Relaxed surfaces of SrCu2Ge2 (I4/mmm)

Miller indices refer to the conventional cell with roughly a = 4.2 Å, c = 10.2 Å. A slab's termination, or an adsorbate's site, needn't be the most stable one. Unless it was free, the lattice is the bulk crystal's, which may come from another functional.

A (103) slab with H2O added as an adsorbate (Cu16Ge16H2OSr8), relaxed in r2SCAN with the first 20 atoms held:
43
Lattice="2.1252 8.1643 0 -8.5009 0 0 0 0 24.6924" pbc="T T F"
Cu -6.376 1.475 6.858
Cu -2.125 1.475 6.858
Ge -4.25 7.262 7.002
Ge 0 7.262 7.002
Sr -6.376 4.901 7.054
Sr -2.125 4.901 7.054
Ge -4.25 2.507 7.245
Ge 0 2.507 7.245
Cu -4.25 0.098 7.571
Cu 0 0.098 7.571
Cu -4.25 6.266 9.242
Cu 0 6.266 9.242
Ge -4.25 3.872 9.426
Ge 0 3.872 9.426
Sr -6.376 1.493 9.796
Sr -2.125 1.493 9.796
Ge -6.376 7.24 9.95
Ge -2.125 7.24 9.95
Cu -6.376 4.787 10.357
Cu -2.125 4.787 10.357
Cu -4.24 3.082 11.829
Cu 0.009 3.078 11.838
Ge -4.235 0.64 12.246
Ge 0.014 0.634 12.228
Sr -4.24 6.374 12.393
Sr 0.008 6.372 12.385
Ge -6.367 3.992 12.76
Ge -2.112 3.995 12.763
Cu -6.368 1.603 12.957
Cu -2.1 1.605 12.958
Cu -6.364 7.774 14.605
Cu -2.112 7.764 14.623
Ge -6.359 5.357 14.934
Ge -2.115 5.352 14.942
Sr -4.24 2.963 15.123
Ge -6.355 0.588 15.182
Ge -2.116 0.6 15.187
Sr 0.015 2.953 15.242
Cu -4.239 6.385 15.33
Cu 0.014 6.398 15.3
H -0.769 4.541 17.559
H 0.747 4.516 17.646
O -0.024 3.931 17.67

A (103) slab with NH3 added as an adsorbate (Cu16Ge16H3NSr8), relaxed in r2SCAN with the first 20 atoms held:
44
Lattice="2.1252 8.1643 0 -8.5009 0 0 0 0 24.6924" pbc="T T F"
Cu -6.376 1.475 6.858
Cu -2.125 1.475 6.858
Ge -4.25 7.262 7.002
Ge 0 7.262 7.002
Sr -6.376 4.901 7.054
Sr -2.125 4.901 7.054
Ge -4.25 2.507 7.245
Ge 0 2.507 7.245
Cu -4.25 0.098 7.571
Cu 0 0.098 7.571
Cu -4.25 6.266 9.242
Cu 0 6.266 9.242
Ge -4.25 3.872 9.426
Ge 0 3.872 9.426
Sr -6.376 1.493 9.796
Sr -2.125 1.493 9.796
Ge -6.376 7.24 9.95
Ge -2.125 7.24 9.95
Cu -6.376 4.787 10.357
Cu -2.125 4.787 10.357
Cu -4.24 3.081 11.824
Cu 0.008 3.077 11.832
Ge -4.234 0.638 12.246
Ge 0.016 0.632 12.226
Sr -4.239 6.375 12.392
Sr 0.009 6.373 12.392
Ge -6.367 3.991 12.758
Ge -2.112 3.993 12.761
Cu -6.368 1.599 12.961
Cu -2.097 1.6 12.961
Cu -6.364 7.772 14.606
Cu -2.112 7.758 14.623
Ge -2.113 5.348 14.948
Ge -6.36 5.355 14.937
Sr -4.239 2.958 15.094
Ge -6.353 0.584 15.193
Ge -2.117 0.591 15.193
Sr 0.015 2.954 15.219
Cu -4.239 6.38 15.333
Cu 0.014 6.387 15.321
N 0.003 3.449 17.859
H -0.802 4.042 18.031
H 0.821 4.013 18.064
H -0.023 2.692 18.532
